Relaxed surfaces of Hg2Zn5Se5 (Pm)

Miller indices refer to the conventional cell with roughly a = 5.7 Å, b = 4.0 Å, c = 37.9 Å, beta = 91.3°. A slab's termination, or an adsorbate's site, needn't be the most stable one. Unless it was free, the lattice is the bulk crystal's, which may come from another functional.

A (001) slab (6 Hg, 15 Se and 15 Zn atoms), relaxed in r2SCAN+rVV10 with the first 29 atoms held:
36
Lattice="3.96 0 0 0 5.659 0 0 0 51.2948" pbc="T T F"
Hg 0 0.147 11.171
Se 1.98 2.777 12.845
Zn 0 4.1 13.221
Zn 1.98 1.493 14.909
Se 0 0.056 15.014
Se 1.98 2.866 16.953
Zn 0 4.289 17.002
Se 0 0.046 18.982
Zn 1.98 1.469 18.955
Se 1.98 2.872 20.959
Zn 0 4.294 20.972
Se 0 0.044 22.963
Zn 1.98 1.466 22.955
Se 1.98 2.872 24.953
Zn 0 4.295 24.955
Se 0 0.044 26.949
Zn 1.98 1.466 26.948
Se 1.98 2.872 28.945
Zn 0 4.295 28.942
Se 0 0.044 30.936
Zn 1.98 1.466 30.941
Se 1.98 2.871 32.939
Zn 0 4.293 32.926
Se 0 0.046 34.918
Zn 1.98 1.469 34.941
Se 1.98 2.866 36.943
Zn 0 4.29 36.897
Se 0 0.055 38.888
Zn 1.98 1.491 38.984
Hg 1.98 0.472 6.936
Hg 0 4.089 8.449
Hg 1.98 2.03 9.651
Zn 0 4.074 40.657
Se 1.98 2.77 41.044
Hg 0 0.164 42.728
Hg 1.98 2.018 44.334
